Relaxed surfaces of FeGe2 (I4/mcm)

Miller indices refer to the conventional cell with roughly a = 5.9 Å, c = 4.9 Å. A slab's termination, or an adsorbate's site, needn't be the most stable one. Unless it was free, the lattice is the bulk crystal's, which may come from another functional.

A (110) slab with H added as an adsorbate (Fe8Ge16H), relaxed in RPBE with the first 12 atoms held:
25
Lattice="4.9815 0 0 0 8.4447 0 0 0 21.269" pbc="T T F"
Ge 2.491 0.735 5.747
Ge 2.491 3.488 5.747
Ge 0 4.957 5.747
Ge 0 7.71 5.747
Ge 0 2.111 7.142
Ge 2.491 6.334 7.142
Fe 1.245 0 7.931
Fe 3.736 0 7.931
Fe 1.245 4.222 7.931
Fe 3.736 4.222 7.931
Ge 2.491 2.111 8.727
Ge 0 6.334 8.727
Ge 0 0.813 10.049
Ge 0 3.405 10.048
Ge 2.491 5.038 10.049
Ge 2.491 7.627 10.049
Ge 2.491 2.108 12.054
Fe 1.247 4.217 12.075
Fe 3.734 4.217 12.075
Ge 0 6.33 12.098
Fe 1.245 8.443 12.075
Fe 3.736 8.443 12.075
Ge 0 2.109 12.962
Ge 2.491 6.333 13.131
H 2.491 6.334 14.698

A (110) slab with H added as an adsorbate (Fe8Ge16H), relaxed in RPBE with the first 12 atoms held:
25
Lattice="4.9815 0 0 0 8.4447 0 0 0 21.269" pbc="T T F"
Ge 0 2.111 5.804
Ge 2.491 6.334 5.804
Fe 1.245 0 6.683
Fe 3.736 0 6.683
Fe 1.245 4.222 6.683
Fe 3.736 4.222 6.683
Ge 2.491 2.111 6.799
Ge 0 6.334 6.799
Ge 0 0.795 8.727
Ge 0 3.427 8.727
Ge 2.491 5.018 8.727
Ge 2.491 7.649 8.727
Ge 2.491 2.111 10.576
Ge 0 6.333 10.62
Fe 1.246 4.229 10.806
Fe 3.735 4.229 10.806
Fe 1.246 8.438 10.806
Fe 3.736 8.438 10.806
Ge 2.491 6.333 11.724
Ge 0 2.111 11.831
Ge 2.491 0.755 13.126
Ge 2.491 3.464 13.126
Ge 0 4.654 13.174
Ge 0 8.008 13.173
H 2.491 6.332 13.316

A (110) slab with H added as an adsorbate (Fe8Ge16H, net moment 0.3 μB), relaxed in RPBE with the first 12 atoms held:
25
Lattice="4.9815 0 0 0 8.4447 0 0 0 21.269" pbc="T T F"
Ge 2.491 0.735 5.747
Ge 2.491 3.488 5.747
Ge 0 4.957 5.747
Ge 0 7.71 5.747
Ge 0 2.111 7.142
Ge 2.491 6.334 7.142
Fe 1.245 0 7.931
Fe 3.736 0 7.931
Fe 1.245 4.222 7.931
Fe 3.736 4.222 7.931
Ge 2.491 2.111 8.727
Ge 0 6.334 8.727
Ge 0 0.818 10.049
Ge 0 3.378 10.024
Ge 2.491 5.039 9.998
Ge 2.491 7.674 10.05
Ge 0 6.298 11.466
Ge 2.491 2.088 11.985
Fe 1.261 4.225 12.027
Fe 3.721 4.225 12.027
Fe 1.22 8.43 12.126
Fe 3.761 8.43 12.126
Ge 2.491 6.319 12.844
Ge 0 2.204 12.949
H 0 7.997 13.217
